Relaxed structures: P6222 NbGe2(10-11) on R-3c Al2O3(01-12)

2 cells of NbGe2(10-11) on 3 of Al2O3(01-12), with [1-210] along [2-1-10]; the film is strained by −4.2% and −4.3% in the plane and +2.2% along its normal. The learned potential PET-MAD placed the film on the substrate, for up to three pairs of terminations. DFT then relaxed up to 6 Å on each side of the interface, with the rest of the substrate held and the rest of the film rigid, and the same atoms of each slab alone.

The interface (60 Al, 48 Ge, 24 Nb and 90 O atoms), relaxed in r2SCAN+rVV10:
222
Lattice="4.7491 0 0 0 15.3436 0 0 0 46.08" pbc="T T F"
O 3.141 1.017 7.046
O 3.983 3.575 7.048
O 3.141 6.132 7.046
O 3.983 8.689 7.048
O 3.141 11.246 7.046
O 3.983 13.803 7.048
Al 4.614 0.123 7.455
Al 2.51 2.68 7.455
Al 4.614 5.237 7.455
Al 2.51 7.795 7.455
Al 4.614 10.352 7.455
Al 2.51 12.909 7.455
O 0.93 1.597 7.961
O 1.445 4.154 7.961
O 0.93 6.712 7.961
O 1.445 9.268 7.961
O 0.93 11.826 7.961
O 1.445 14.383 7.961
Al 2.357 0.474 8.736
Al 0.019 3.032 8.736
Al 2.357 5.589 8.736
Al 0.019 8.146 8.736
Al 2.357 10.703 8.736
Al 0.019 13.261 8.736
O 3.11 2.291 9.185
O 4.014 4.849 9.186
O 3.11 7.406 9.185
O 4.014 9.964 9.186
O 3.11 12.521 9.185
O 4.014 15.078 9.186
O 1.638 0.562 10.462
O 0.736 3.118 10.462
O 1.638 5.676 10.462
O 0.736 8.232 10.462
O 1.638 10.791 10.462
O 0.736 13.347 10.462
Al 2.376 2.348 10.848
Al 4.748 4.905 10.849
Al 2.376 7.463 10.848
Al 4.748 10.02 10.849
Al 2.376 12.577 10.848
Al 4.748 15.134 10.849
O 3.829 1.233 11.556
O 3.295 3.791 11.556
O 3.829 6.348 11.556
O 3.295 8.905 11.556
O 3.829 11.462 11.556
O 3.295 14.02 11.556
Al 2.375 0.119 12.264
Al 0 2.676 12.264
Al 2.375 5.233 12.264
Al 0 7.79 12.264
Al 2.375 10.348 12.264
Al 0 12.905 12.264
O 1.647 1.909 12.619
O 0.727 4.466 12.619
O 1.647 7.023 12.619
O 0.727 9.58 12.619
O 1.647 12.138 12.619
O 0.727 14.695 12.619
O 3.102 0.206 13.964
O 4.022 2.763 13.964
O 3.102 5.32 13.964
O 4.022 7.878 13.964
O 3.102 10.435 13.964
O 4.022 12.992 13.964
Al 2.375 1.996 14.319
Al 0 4.553 14.319
Al 2.375 7.11 14.319
Al 0 9.668 14.319
Al 2.375 12.225 14.319
Al 0 14.782 14.319
O 0.92 0.881 15.027
O 1.454 3.438 15.027
O 0.92 5.996 15.027
O 1.454 8.553 15.027
O 0.92 11.11 15.027
O 1.454 13.667 15.027
Al 0 2.323 15.735
Al 2.375 4.881 15.735
Al 0 7.438 15.735
Al 2.375 9.995 15.735
Al 0 12.552 15.735
Al 2.375 15.11 15.735
O 3.102 1.556 16.091
O 4.022 4.114 16.091
O 3.102 6.671 16.091
O 4.022 9.228 16.091
O 3.102 11.785 16.091
O 4.022 14.343 16.091
O 0.727 2.411 17.436
O 1.647 4.968 17.436
O 0.727 7.525 17.436
O 1.647 10.082 17.436
O 0.727 12.64 17.436
O 1.647 15.197 17.436
Al 2.375 1.643 17.791
Al 0 4.201 17.791
Al 2.375 6.758 17.791
Al 0 9.315 17.791
Al 2.375 11.873 17.791
Al 0 14.43 17.791
O 3.824 0.53 18.494
O 3.29 3.082 18.493
O 3.828 5.644 18.502
O 3.297 8.194 18.496
O 3.834 10.751 18.487
O 3.295 13.319 18.487
Al 4.739 1.965 19.204
Al 2.365 4.529 19.198
Al 4.744 7.093 19.22
Al 2.382 9.638 19.209
Al 0.009 12.188 19.199
Al 2.374 14.753 19.202
O 1.633 1.208 19.579
O 0.719 3.751 19.576
O 1.639 6.321 19.59
O 0.74 8.866 19.576
O 1.659 11.425 19.571
O 0.733 13.995 19.576
O 4.013 2.019 20.911
O 3.074 4.567 20.862
O 4.024 7.19 20.927
O 3.117 9.668 20.892
O 4.03 12.262 20.854
O 3.097 14.858 20.893
Al 2.349 1.284 21.278
Al 4.717 3.843 21.262
Al 2.359 6.432 21.305
Al 0.03 8.961 21.289
Al 2.395 11.508 21.287
Al 4.745 14.046 21.285
O 0.934 0.156 22.05
O 0.876 5.266 22.024
O 0.935 10.393 21.992
O 1.457 12.944 22.02
O 1.421 2.715 22.063
O 1.433 7.859 22.085
Al 2.367 4.247 22.612
Al 2.446 14.372 22.626
Al 4.707 1.603 22.682
Al 4.636 6.739 22.729
Al 2.454 9.336 22.675
Al 4.691 11.879 22.688
O 3.082 5.887 22.941
O 4.003 13.573 22.939
O 3.929 3.328 22.966
O 3.154 11.005 22.955
O 3.101 0.779 23.09
O 3.994 8.474 23.19
Ge 3.796 3.556 24.923
Ge 1.268 10.98 24.886
Nb 2.665 0.859 25.198
Ge 0.578 6.033 25.213
Nb 0.092 8.513 25.321
Ge 2.674 13.683 25.356
Ge 0.323 1.564 25.534
Nb 1.482 3.84 26.136
Nb 3.767 11.521 26.136
Ge 2.501 9.286 26.294
Nb 0.223 14.508 26.646
Nb 2.677 6.749 26.694
Ge 1.408 12.256 27.192
Ge 3.898 4.546 27.303
Ge 0.297 7.476 27.812
Ge 0.238 10.016 27.848
Ge 2.622 15.204 27.773
Ge 2.607 2.352 27.887
Ge 1.503 5.325 28.537
Ge 3.836 13.029 28.51
Ge 0.23 0.592 28.931
Ge 2.603 8.241 28.979
Nb 2.599 10.808 29.108
Nb 0.27 3.132 29.208
Nb 3.856 6.067 29.723
Nb 1.471 13.745 29.726
Nb 2.613 1.279 30.327
Nb 0.24 8.958 30.302
Ge 2.611 3.867 30.382
Ge 0.218 11.543 30.35
Ge 1.488 6.756 30.933
Ge 3.862 14.428 30.933
Ge 0.276 2.017 31.573
Ge 0.276 4.588 31.585
Ge 2.65 9.689 31.573
Ge 2.65 12.26 31.585
Ge 3.859 7.52 32.226
Ge 1.485 15.192 32.226
Ge 2.607 2.733 32.775
Nb 2.63 5.305 32.836
Ge 0.232 10.405 32.775
Nb 0.255 12.977 32.836
Nb 3.85 0.564 33.428
Nb 1.475 8.236 33.428
Nb 0.256 3.481 33.998
Nb 2.631 11.153 33.998
Ge 0.232 6.058 34.099
Ge 2.607 13.73 34.099
Ge 1.491 1.3 34.657
Ge 3.866 8.972 34.657
Ge 2.657 4.2 35.268
Ge 2.647 6.8 35.302
Ge 0.282 11.872 35.268
Ge 0.273 14.472 35.302
Ge 3.896 2.042 35.981
Ge 1.522 9.714 35.981
Ge 0.242 4.921 36.529
Nb 0.254 7.489 36.462
Ge 2.616 12.592 36.529
Nb 2.629 15.161 36.462
Nb 1.498 2.737 37.126
Nb 3.872 10.408 37.126
Nb 2.625 5.652 37.646
Nb 0.25 13.324 37.646
Ge 0.259 0.543 37.89
Ge 2.634 8.215 37.89
Ge 3.92 3.451 38.436
Ge 1.546 11.123 38.436
Ge 0.267 6.085 38.984
Ge 2.642 13.757 38.984
Ge 2.556 1.099 39.071
Ge 0.182 8.771 39.071

The strained slab of P6222 NbGe2(10-11) alone (48 Ge and 24 Nb atoms), relaxed in r2SCAN+rVV10:
72
Lattice="4.7491 0 0 0 15.3436 0 0 0 28" pbc="T T F"
Ge 3.669 3.453 6.782
Ge 0.211 1.349 6.889
Ge 1.334 10.866 6.865
Ge 0.373 5.977 7.387
Ge 2.691 13.728 7.384
Nb 0.155 8.519 7.648
Nb 2.537 0.926 7.652
Nb 1.382 3.644 8.071
Nb 3.804 11.519 8.19
Ge 2.515 9.296 8.475
Nb 0.223 14.55 8.722
Nb 2.637 6.707 8.776
Ge 3.806 4.395 9.246
Ge 1.421 12.263 9.17
Ge 2.43 2.31 10.017
Ge 0.238 7.431 9.977
Ge 0.25 10.03 9.96
Ge 2.593 15.142 9.955
Ge 1.443 5.276 10.595
Ge 3.838 13.006 10.586
Ge 0.177 0.589 11.058
Ge 2.554 8.22 11.09
Nb 2.587 10.803 11.206
Nb 0.181 3.135 11.316
Nb 3.809 6.031 11.838
Nb 1.444 13.732 11.852
Nb 0.198 8.942 12.413
Nb 2.57 1.266 12.451
Ge 2.545 3.858 12.486
Ge 0.193 11.532 12.456
Ge 1.448 6.734 13.041
Ge 3.823 14.405 13.041
Ge 0.236 1.995 13.681
Ge 0.236 4.566 13.693
Ge 2.611 9.667 13.681
Ge 2.611 12.238 13.693
Ge 3.82 7.498 14.334
Ge 1.446 15.17 14.334
Ge 2.568 2.711 14.883
Nb 2.591 5.283 14.944
Ge 0.193 10.383 14.883
Nb 0.216 12.954 14.944
Nb 3.811 0.541 15.537
Nb 1.436 8.213 15.537
Nb 0.217 3.459 16.106
Nb 2.592 11.131 16.106
Ge 0.193 6.036 16.207
Ge 2.567 13.708 16.207
Ge 1.452 1.278 16.765
Ge 3.826 8.95 16.765
Ge 2.618 4.178 17.376
Ge 2.608 6.777 17.41
Ge 0.243 11.85 17.376
Ge 0.233 14.449 17.41
Ge 3.857 2.019 18.089
Ge 1.482 9.691 18.089
Ge 0.203 4.898 18.637
Nb 0.215 7.467 18.57
Ge 2.577 12.57 18.637
Nb 2.59 15.138 18.57
Nb 1.459 2.714 19.234
Nb 3.833 10.386 19.234
Nb 2.586 5.63 19.754
Nb 0.211 13.302 19.754
Ge 0.22 0.521 19.998
Ge 2.595 8.193 19.998
Ge 3.881 3.429 20.544
Ge 1.507 11.101 20.544
Ge 0.228 6.062 21.092
Ge 2.603 13.734 21.092
Ge 2.517 1.077 21.179
Ge 0.142 8.748 21.179

The interface (60 Al, 48 Ge, 24 Nb and 90 O atoms), relaxed in r2SCAN+rVV10:
222
Lattice="4.7491 0 0 0 15.3436 0 0 0 46.08" pbc="T T F"
O 3.141 1.017 6.858
O 3.983 3.575 6.86
O 3.141 6.132 6.858
O 3.983 8.689 6.86
O 3.141 11.246 6.858
O 3.983 13.803 6.86
Al 4.614 0.123 7.267
Al 2.51 2.68 7.267
Al 4.614 5.237 7.267
Al 2.51 7.795 7.267
Al 4.614 10.352 7.267
Al 2.51 12.909 7.267
O 0.93 1.597 7.773
O 1.445 4.154 7.773
O 0.93 6.712 7.773
O 1.445 9.268 7.773
O 0.93 11.826 7.773
O 1.445 14.383 7.773
Al 2.357 0.474 8.548
Al 0.019 3.032 8.549
Al 2.357 5.589 8.548
Al 0.019 8.146 8.549
Al 2.357 10.703 8.548
Al 0.019 13.261 8.549
O 3.11 2.291 8.997
O 4.014 4.849 8.998
O 3.11 7.406 8.997
O 4.014 9.964 8.998
O 3.11 12.521 8.997
O 4.014 15.078 8.998
O 1.638 0.562 10.274
O 0.736 3.118 10.275
O 1.638 5.676 10.274
O 0.736 8.232 10.275
O 1.638 10.791 10.274
O 0.736 13.347 10.275
Al 2.376 2.348 10.66
Al 4.748 4.905 10.661
Al 2.376 7.463 10.66
Al 4.748 10.02 10.661
Al 2.376 12.577 10.66
Al 4.748 15.134 10.661
O 3.829 1.233 11.368
O 3.295 3.791 11.368
O 3.829 6.348 11.368
O 3.295 8.905 11.368
O 3.829 11.462 11.368
O 3.295 14.02 11.368
Al 2.375 0.119 12.076
Al 0 2.676 12.076
Al 2.375 5.233 12.076
Al 0 7.79 12.076
Al 2.375 10.348 12.076
Al 0 12.905 12.076
O 1.647 1.909 12.431
O 0.727 4.466 12.431
O 1.647 7.023 12.431
O 0.727 9.58 12.431
O 1.647 12.138 12.431
O 0.727 14.695 12.431
O 3.102 0.206 13.776
O 4.022 2.763 13.776
O 3.102 5.32 13.776
O 4.022 7.878 13.776
O 3.102 10.435 13.776
O 4.022 12.992 13.776
Al 2.375 1.996 14.132
Al 0 4.553 14.132
Al 2.375 7.11 14.132
Al 0 9.668 14.132
Al 2.375 12.225 14.132
Al 0 14.782 14.132
O 0.92 0.881 14.84
O 1.454 3.438 14.84
O 0.92 5.996 14.84
O 1.454 8.553 14.84
O 0.92 11.11 14.84
O 1.454 13.667 14.84
Al 0 2.323 15.548
Al 2.375 4.881 15.548
Al 0 7.438 15.548
Al 2.375 9.995 15.548
Al 0 12.552 15.548
Al 2.375 15.11 15.548
O 3.102 1.556 15.903
O 4.022 4.114 15.903
O 3.102 6.671 15.903
O 4.022 9.228 15.903
O 3.102 11.785 15.903
O 4.022 14.343 15.903
O 0.727 2.411 17.248
O 1.647 4.968 17.248
O 0.727 7.525 17.248
O 1.647 10.082 17.248
O 0.727 12.64 17.248
O 1.647 15.197 17.248
Al 2.375 1.643 17.603
Al 0 4.201 17.603
Al 2.375 6.758 17.603
Al 0 9.315 17.603
Al 2.375 11.873 17.603
Al 0 14.43 17.603
O 3.827 0.525 18.303
O 3.292 3.086 18.299
O 3.828 5.641 18.299
O 3.293 8.197 18.305
O 3.829 10.757 18.302
O 3.296 13.313 18.299
Al 4.748 1.966 19.011
Al 2.37 4.528 19.002
Al 4.745 7.086 19.017
Al 2.372 9.636 19.029
Al 0.002 12.192 19.008
Al 2.376 14.748 19.013
O 1.641 1.196 19.394
O 0.729 3.759 19.397
O 1.639 6.315 19.386
O 0.726 8.869 19.403
O 1.642 11.431 19.402
O 0.73 13.989 19.388
O 4.01 2.027 20.672
O 3.09 4.603 20.682
O 4.03 7.111 20.695
O 3.101 9.707 20.697
O 4.023 12.279 20.69
O 3.084 14.788 20.699
Al 2.364 1.264 21.104
Al 4.735 3.839 21.106
Al 2.364 6.424 21.08
Al 4.741 8.946 21.131
Al 2.38 11.476 21.123
Al 0.001 14.083 21.081
O 0.905 0.162 21.865
O 1.425 2.704 21.875
O 0.924 5.263 21.88
O 1.458 7.825 21.87
O 0.939 10.388 21.883
O 1.447 12.936 21.884
Al 4.639 1.662 22.449
Al 2.444 4.158 22.381
Al 4.672 11.833 22.382
Al 4.699 6.769 22.489
Al 2.416 14.427 22.503
Al 2.468 9.322 22.58
O 3.125 0.761 22.764
O 3.954 3.336 22.776
O 3.106 5.871 22.829
O 3.993 8.423 22.783
O 3.167 11.02 22.81
O 4.023 13.559 22.841
Ge 2.56 6.534 24.696
Ge 0.059 14.217 24.674
Ge 3.73 1.234 25.219
Ge 1.371 8.974 25.168
Ge 0.458 4.086 25.687
Ge 2.783 11.731 25.708
Nb 0.126 6.592 26.003
Nb 2.461 14.253 26.018
Nb 1.436 1.851 26.518
Nb 3.842 9.521 26.533
Nb 0.242 12.488 27.123
Nb 2.643 4.825 27.157
Ge 2.493 7.435 27.171
Ge 0.102 15.091 27.2
Ge 3.839 2.606 27.615
Ge 1.463 10.277 27.614
Ge 0.253 5.472 28.347
Ge 2.597 0.406 28.382
Ge 0.229 8.07 28.387
Ge 2.606 13.139 28.35
Ge 1.459 3.32 28.975
Ge 3.838 11.002 28.981
Nb 0.19 1.148 29.638
Ge 2.572 6.233 29.561
Nb 2.569 8.829 29.629
Ge 0.189 13.898 29.565
Nb 3.816 4.045 30.222
Nb 1.441 11.714 30.229
Nb 0.206 6.96 30.818
Nb 2.581 14.632 30.818
Ge 2.56 1.863 30.882
Ge 0.185 9.534 30.882
Ge 1.44 4.753 31.434
Ge 3.815 12.425 31.434
Ge 0.228 0.014 32.075
Ge 0.228 2.586 32.087
Ge 2.603 7.686 32.075
Ge 2.603 10.257 32.087
Ge 3.812 5.517 32.728
Ge 1.438 13.189 32.728
Ge 2.56 0.731 33.277
Nb 2.583 3.302 33.337
Ge 0.185 8.402 33.277
Nb 0.208 10.974 33.337
Nb 1.428 6.221 33.902
Nb 3.802 13.893 33.902
Nb 0.201 1.462 34.512
Nb 2.576 9.134 34.512
Ge 0.183 4.057 34.568
Ge 2.558 11.729 34.568
Ge 3.826 6.959 35.163
Ge 1.452 14.631 35.163
Ge 2.614 2.188 35.768
Ge 2.609 4.802 35.791
Ge 0.239 9.86 35.768
Ge 0.234 12.473 35.791
Ge 3.848 0.005 36.539
Ge 1.473 7.677 36.539
Ge 0.169 2.884 36.909
Nb 0.238 5.448 36.944
Ge 2.543 10.556 36.909
Nb 2.613 13.12 36.944
Nb 1.433 0.762 37.636
Nb 3.807 8.434 37.636
Nb 2.555 3.687 38.148
Nb 0.181 11.359 38.148
Ge 2.821 6.187 38.446
Ge 0.446 13.859 38.446
Ge 3.764 1.231 38.932
Ge 1.39 8.902 38.932
Ge 0.204 3.574 39.353
Ge 2.578 11.246 39.353

The strained slab of P6222 NbGe2(10-11) alone (48 Ge and 24 Nb atoms), relaxed in r2SCAN+rVV10:
72
Lattice="4.7491 0 0 0 15.3436 0 0 0 28" pbc="T T F"
Ge 2.428 6.554 6.669
Ge 0.054 14.227 6.669
Ge 3.677 1.273 7.147
Ge 1.303 8.945 7.147
Ge 0.349 4.013 7.635
Ge 2.724 11.685 7.634
Nb 0.031 6.525 7.91
Nb 2.406 14.197 7.91
Nb 1.362 1.768 8.437
Nb 3.737 9.44 8.437
Nb 2.555 4.746 9.076
Ge 2.401 7.346 9.106
Nb 0.18 12.417 9.076
Ge 0.026 15.018 9.107
Ge 3.756 2.534 9.533
Ge 1.381 10.205 9.532
Ge 2.524 0.34 10.302
Ge 0.164 5.408 10.267
Ge 0.149 8.012 10.302
Ge 2.538 13.08 10.267
Ge 1.38 3.253 10.9
Ge 3.755 10.925 10.9
Ge 2.486 6.156 11.488
Ge 0.111 13.828 11.488
Nb 0.109 1.084 11.558
Nb 2.484 8.756 11.558
Nb 3.739 3.981 12.147
Nb 1.364 11.652 12.147
Nb 0.128 6.894 12.738
Nb 2.502 14.566 12.738
Ge 2.481 1.797 12.801
Ge 0.106 9.469 12.801
Ge 1.362 4.688 13.354
Ge 3.736 12.359 13.354
Ge 0.15 2.52 14.006
Ge 2.525 7.621 13.994
Ge 2.525 10.192 14.006
Ge 0.15 15.292 13.994
Ge 3.734 5.452 14.647
Ge 1.359 13.123 14.647
Ge 2.481 0.665 15.196
Ge 0.107 8.337 15.196
Nb 2.504 3.236 15.257
Nb 0.13 10.908 15.257
Nb 1.349 6.155 15.821
Nb 3.724 13.827 15.821
Nb 0.123 1.397 16.431
Nb 2.497 9.068 16.431
Ge 0.105 3.991 16.487
Ge 2.479 11.663 16.487
Ge 3.748 6.894 17.081
Ge 1.373 14.565 17.081
Ge 2.536 2.123 17.687
Ge 2.53 4.736 17.71
Ge 0.161 9.794 17.687
Ge 0.156 12.408 17.71
Ge 1.395 7.611 18.458
Ge 3.769 15.283 18.458
Ge 0.09 2.818 18.828
Ge 2.465 10.49 18.828
Nb 0.16 5.382 18.863
Nb 2.535 13.054 18.863
Nb 1.354 0.696 19.556
Nb 3.729 8.368 19.556
Nb 2.477 3.621 20.067
Nb 0.102 11.293 20.067
Ge 2.742 6.121 20.365
Ge 0.368 13.793 20.365
Ge 3.686 1.165 20.851
Ge 1.311 8.836 20.851
Ge 0.125 3.508 21.272
Ge 2.5 11.18 21.272

The interface (60 Al, 48 Ge, 24 Nb and 90 O atoms), relaxed in r2SCAN+rVV10:
222
Lattice="4.7491 0 0 0 15.3436 0 0 0 46.08" pbc="T T F"
O 3.141 1.017 6.896
O 3.983 3.575 6.897
O 3.141 6.132 6.896
O 3.983 8.689 6.897
O 3.141 11.246 6.896
O 3.983 13.803 6.897
Al 4.614 0.123 7.305
Al 2.51 2.68 7.305
Al 4.614 5.237 7.305
Al 2.51 7.795 7.305
Al 4.614 10.352 7.305
Al 2.51 12.909 7.305
O 0.93 1.597 7.81
O 1.445 4.154 7.811
O 0.93 6.712 7.81
O 1.445 9.268 7.811
O 0.93 11.826 7.81
O 1.445 14.383 7.811
Al 2.357 0.474 8.586
Al 0.019 3.032 8.586
Al 2.357 5.589 8.586
Al 0.019 8.146 8.586
Al 2.357 10.703 8.586
Al 0.019 13.261 8.586
O 3.11 2.291 9.035
O 4.014 4.849 9.036
O 3.11 7.406 9.035
O 4.014 9.964 9.036
O 3.11 12.521 9.035
O 4.014 15.078 9.036
O 1.638 0.562 10.312
O 0.736 3.118 10.312
O 1.638 5.676 10.312
O 0.736 8.232 10.312
O 1.638 10.791 10.312
O 0.736 13.347 10.312
Al 2.376 2.348 10.698
Al 4.748 4.905 10.699
Al 2.376 7.463 10.698
Al 4.748 10.02 10.699
Al 2.376 12.577 10.698
Al 4.748 15.134 10.699
O 3.829 1.233 11.405
O 3.295 3.791 11.405
O 3.829 6.348 11.405
O 3.295 8.905 11.405
O 3.829 11.462 11.405
O 3.295 14.02 11.405
Al 2.375 0.119 12.113
Al 0 2.676 12.113
Al 2.375 5.233 12.113
Al 0 7.79 12.113
Al 2.375 10.348 12.113
Al 0 12.905 12.113
O 1.647 1.909 12.469
O 0.727 4.466 12.469
O 1.647 7.023 12.469
O 0.727 9.58 12.469
O 1.647 12.138 12.469
O 0.727 14.695 12.469
O 3.102 0.206 13.814
O 4.022 2.763 13.814
O 3.102 5.32 13.814
O 4.022 7.878 13.814
O 3.102 10.435 13.814
O 4.022 12.992 13.814
Al 2.375 1.996 14.169
Al 0 4.553 14.169
Al 2.375 7.11 14.169
Al 0 9.668 14.169
Al 2.375 12.225 14.169
Al 0 14.782 14.169
O 0.92 0.881 14.877
O 1.454 3.438 14.877
O 0.92 5.996 14.877
O 1.454 8.553 14.877
O 0.92 11.11 14.877
O 1.454 13.667 14.877
Al 0 2.323 15.585
Al 2.375 4.881 15.585
Al 0 7.438 15.585
Al 2.375 9.995 15.585
Al 0 12.552 15.585
Al 2.375 15.11 15.585
O 3.102 1.556 15.941
O 4.022 4.114 15.941
O 3.102 6.671 15.941
O 4.022 9.228 15.941
O 3.102 11.785 15.941
O 4.022 14.343 15.941
O 0.727 2.411 17.286
O 1.647 4.968 17.286
O 0.727 7.525 17.286
O 1.647 10.082 17.286
O 0.727 12.64 17.286
O 1.647 15.197 17.286
Al 2.375 1.643 17.641
Al 0 4.201 17.641
Al 2.375 6.758 17.641
Al 0 9.315 17.641
Al 2.375 11.873 17.641
Al 0 14.43 17.641
O 3.832 0.531 18.342
O 3.298 3.084 18.344
O 3.828 5.64 18.338
O 3.293 8.201 18.342
O 3.828 10.754 18.342
O 3.293 13.312 18.337
Al 0.003 7.082 19.044
Al 4.748 12.199 19.046
Al 0.001 1.967 19.063
Al 2.378 4.522 19.052
Al 2.377 9.642 19.058
Al 2.373 14.755 19.055
O 1.648 1.21 19.434
O 0.734 3.763 19.433
O 1.643 6.306 19.428
O 0.73 8.879 19.435
O 1.641 11.428 19.427
O 0.73 13.98 19.428
O 3.1 4.577 20.744
O 4.014 7.134 20.699
O 4.026 12.234 20.725
O 3.106 14.81 20.711
O 4.029 2.062 20.759
O 3.096 9.731 20.759
Al 0.013 3.826 21.14
Al 2.374 6.399 21.132
Al 2.367 11.507 21.128
Al 0 14.087 21.139
Al 2.374 1.278 21.16
Al 0.008 8.976 21.151
O 0.936 0.152 21.861
O 1.441 2.74 21.925
O 0.917 5.275 21.924
O 1.448 7.815 21.862
O 0.943 10.411 21.93
O 1.471 12.936 21.909
Al 4.652 6.774 22.435
Al 4.681 1.579 22.532
Al 2.429 4.225 22.498
Al 2.447 9.254 22.538
Al 4.699 11.913 22.461
Al 2.482 14.435 22.52
O 3.114 0.776 22.812
O 3.144 5.893 22.846
O 4.025 8.442 22.801
O 4.01 13.558 22.821
O 3.978 3.352 22.922
O 3.156 11.027 22.919
Ge 4.676 3.74 24.817
Ge 2.695 11.531 24.833
Ge 0.453 1.066 24.984
Ge 2.117 8.778 25.017
Ge 1.445 13.981 25.348
Ge 3.629 6.277 25.488
Ge 2.671 1.498 25.987
Ge 4.704 9.207 26.1
Nb 2.378 4.052 26.324
Nb 0.191 11.751 26.316
Nb 1.304 6.975 26.794
Nb 3.869 14.655 26.782
Ge 0.002 4.822 27.441
Ge 2.523 12.525 27.428
Nb 0.112 2.224 27.474
Nb 2.526 9.918 27.519
Ge 1.47 0.041 27.954
Ge 3.708 7.655 27.97
Ge 2.506 2.91 28.666
Ge 2.472 5.502 28.699
Ge 0.158 10.614 28.682
Ge 0.194 13.205 28.686
Ge 3.76 0.763 29.318
Ge 1.335 8.427 29.295
Ge 0.085 3.67 29.872
Ge 2.481 11.351 29.874
Nb 0.088 6.252 29.971
Nb 2.509 13.927 29.976
Nb 1.343 1.487 30.554
Nb 3.717 9.159 30.554
Nb 2.495 4.415 31.148
Nb 0.121 12.087 31.148
Ge 2.474 6.989 31.212
Ge 0.099 14.661 31.212
Ge 3.729 2.208 31.764
Ge 1.355 9.88 31.764
Ge 2.517 0.041 32.416
Ge 0.143 5.141 32.404
Ge 0.143 7.712 32.416
Ge 2.517 12.813 32.404
Ge 1.352 2.972 33.057
Ge 3.726 10.644 33.057
Ge 2.474 5.857 33.607
Ge 0.099 13.529 33.607
Nb 0.122 0.757 33.667
Nb 2.497 8.429 33.667
Nb 3.713 3.674 34.227
Nb 1.338 11.346 34.227
Nb 0.115 6.603 34.814
Nb 2.49 14.274 34.814
Ge 2.471 1.495 34.98
Ge 0.097 9.167 34.98
Ge 1.352 4.426 35.464
Ge 3.727 12.098 35.464
Ge 0.14 2.256 36.114
Ge 2.488 7.347 36.092
Ge 2.515 9.928 36.114
Ge 0.113 15.019 36.092
Ge 3.758 5.225 36.869
Ge 1.384 12.897 36.869
Nb 2.514 2.975 37.277
Nb 0.14 10.646 37.277
Ge 2.481 0.447 37.759
Ge 0.106 8.119 37.759
Nb 1.351 5.883 37.907
Nb 3.725 13.555 37.907
Nb 0.117 1.166 38.425
Nb 2.492 8.838 38.425
Ge 0.297 3.676 38.745
Ge 2.672 11.348 38.745
Ge 3.644 6.501 39.24
Ge 1.27 14.172 39.24

The strained slab of P6222 NbGe2(10-11) alone (48 Ge and 24 Nb atoms), relaxed in r2SCAN+rVV10:
72
Lattice="4.7491 0 0 0 15.3436 0 0 0 28" pbc="T T F"
Ge 0.163 1.023 6.822
Ge 2.537 8.695 6.822
Ge 0.1 3.584 6.911
Ge 2.474 11.256 6.911
Ge 3.775 6.278 7.437
Ge 1.4 13.949 7.437
Ge 2.578 1.51 7.92
Ge 0.204 9.181 7.92
Nb 2.476 4.059 8.23
Nb 0.101 11.731 8.23
Nb 1.406 6.985 8.722
Nb 3.78 14.656 8.721
Nb 0.157 2.223 9.416
Ge 0.103 4.819 9.355
Nb 2.532 9.894 9.416
Ge 2.477 12.49 9.355
Ge 1.428 0.011 9.862
Ge 3.802 7.683 9.862
Ge 2.543 2.92 10.585
Ge 2.548 5.523 10.613
Ge 0.168 10.592 10.585
Ge 0.174 13.194 10.613
Ge 3.752 0.752 11.228
Ge 1.377 8.423 11.228
Ge 0.117 3.665 11.784
Ge 2.491 11.337 11.784
Nb 0.133 6.25 11.906
Nb 2.507 13.922 11.906
Nb 1.366 1.479 12.475
Nb 3.74 9.15 12.475
Nb 2.518 4.407 13.069
Ge 2.497 6.981 13.133
Nb 0.144 12.079 13.069
Ge 0.122 14.653 13.133
Ge 3.752 2.2 13.685
Ge 1.378 9.872 13.685
Ge 2.54 0.032 14.337
Ge 0.166 5.133 14.325
Ge 0.166 7.704 14.337
Ge 2.54 12.805 14.325
Ge 1.375 2.964 14.979
Ge 3.749 10.636 14.979
Ge 2.497 5.849 15.528
Ge 0.122 13.521 15.528
Nb 0.145 0.749 15.588
Nb 2.52 8.421 15.588
Nb 3.736 3.666 16.148
Nb 1.361 11.338 16.148
Nb 0.139 6.594 16.735
Nb 2.513 14.266 16.735
Ge 2.494 1.487 16.901
Ge 0.12 9.159 16.901
Ge 1.376 4.418 17.384
Ge 3.75 12.089 17.384
Ge 0.163 2.248 18.035
Ge 2.511 7.339 18.013
Ge 2.538 9.919 18.035
Ge 0.136 15.011 18.013
Ge 3.782 5.217 18.791
Ge 1.407 12.889 18.791
Nb 2.537 2.967 19.198
Nb 0.163 10.638 19.198
Ge 2.504 0.439 19.68
Ge 0.13 8.111 19.68
Nb 1.374 5.875 19.828
Nb 3.748 13.546 19.828
Nb 0.14 1.158 20.346
Nb 2.515 8.83 20.346
Ge 0.321 3.668 20.666
Ge 2.695 11.339 20.666
Ge 3.667 6.492 21.161
Ge 1.293 14.164 21.161
